Relaxed surfaces of Nb9Cr3S16 (P-3m1)

Miller indices refer to the conventional cell with roughly a = 6.7 Å, c = 12.6 Å. A slab's termination, or an adsorbate's site, needn't be the most stable one. Unless it was free, the lattice is the bulk crystal's, which may come from another functional.

A (0001) slab with O added as an adsorbate (Cr6Nb18OS32, net moment 5.1 μB), relaxed in RPBE with the first 39 atoms held:
57
Lattice="6.7585 0 0 -0.0153 11.7149 0 0 0 27.5281" pbc="T T F"
Nb 0.008 0.021 6.431
S 0.008 1.999 7.782
S 3.386 1.976 7.793
S 1.705 4.903 7.8
S 5.063 4.901 7.804
S 0 7.797 7.82
S 3.378 7.782 7.81
S 1.695 10.729 7.786
S 5.043 10.722 7.771
Nb 3.392 0.033 9.349
Nb 0.005 0.017 9.412
Nb 1.706 2.964 9.353
Nb 5.067 2.958 9.355
Nb 0.005 5.83 9.366
Nb 3.382 5.855 9.392
Nb 1.704 8.776 9.361
Nb 5.052 8.774 9.358
S 0.012 1.963 10.961
S 3.38 1.958 10.969
S 1.702 4.89 10.989
S 5.063 4.894 10.986
S -0.005 7.809 10.967
S 3.383 7.796 10.988
S 5.057 10.743 10.959
S 1.686 10.753 10.958
Cr 3.425 0.032 12.513
Cr 1.727 2.953 12.514
Cr 5.106 2.953 12.514
Cr 0.029 5.873 12.515
Cr 1.719 8.81 12.514
Cr 5.099 8.81 12.514
S 1.752 1.015 14.039
S 5.149 1.011 14.042
S 0.055 9.824 14.04
S 0.074 3.947 14.06
S 3.442 3.942 14.067
S 1.752 6.867 14.07
S 5.14 6.877 14.069
S 3.444 9.811 14.061
Nb 0.068 0.046 15.636
Nb 3.452 0.068 15.657
Nb 1.777 2.895 15.67
Nb 5.117 2.926 15.675
Nb 0.084 5.919 15.693
Nb 3.426 5.896 15.673
Nb 1.733 8.825 15.657
Nb 5.154 8.878 15.666
S 1.756 0.973 17.228
S 5.141 0.992 17.233
S 0.131 3.876 17.221
S 1.761 6.905 17.249
S 5.13 6.997 17.234
S 0.075 9.841 17.218
S 3.43 9.833 17.197
S 3.38 3.877 17.265
Nb 5.15 4.958 18.429
O 5.149 5.015 20.145

A (0001) slab with CO added as an adsorbate (CCr6Nb18OS32, net moment 2.1 μB), relaxed in RPBE with the first 39 atoms held:
58
Lattice="6.7585 0 0 -0.0153 11.7149 0 0 0 27.5281" pbc="T T F"
Nb 0.008 0.021 6.431
S 0.008 1.999 7.782
S 3.386 1.976 7.793
S 1.705 4.903 7.8
S 5.063 4.901 7.804
S 0 7.797 7.82
S 3.378 7.782 7.81
S 1.695 10.729 7.786
S 5.043 10.722 7.771
Nb 3.392 0.033 9.349
Nb 0.005 0.017 9.412
Nb 1.706 2.964 9.353
Nb 5.067 2.958 9.355
Nb 0.005 5.83 9.366
Nb 3.382 5.855 9.392
Nb 1.704 8.776 9.361
Nb 5.052 8.774 9.358
S 0.012 1.963 10.961
S 3.38 1.958 10.969
S 1.702 4.89 10.989
S 5.063 4.894 10.986
S -0.005 7.809 10.967
S 3.383 7.796 10.988
S 5.057 10.743 10.959
S 1.686 10.753 10.958
Cr 3.425 0.032 12.513
Cr 1.727 2.953 12.514
Cr 5.106 2.953 12.514
Cr 0.029 5.873 12.515
Cr 1.719 8.81 12.514
Cr 5.099 8.81 12.514
S 1.752 1.015 14.039
S 5.149 1.011 14.042
S 0.055 9.824 14.04
S 0.074 3.947 14.06
S 3.442 3.942 14.067
S 1.752 6.867 14.07
S 5.14 6.877 14.069
S 3.444 9.811 14.061
Nb 0.073 0.049 15.636
Nb 3.441 5.895 15.614
Nb 3.449 0.078 15.661
Nb 1.756 2.946 15.678
Nb 5.145 2.947 15.668
Nb 0.064 5.883 15.671
Nb 1.728 8.838 15.66
Nb 5.144 8.84 15.671
S 1.751 1.006 17.226
S 5.15 1.008 17.223
S 0.068 3.932 17.221
S 3.464 3.936 17.242
S 5.135 6.867 17.24
S 0.06 9.83 17.218
S 3.435 9.821 17.201
S 1.73 6.894 17.254
Nb 3.49 5.861 18.721
C 4.545 5.282 20.477
O 5.144 4.971 21.424
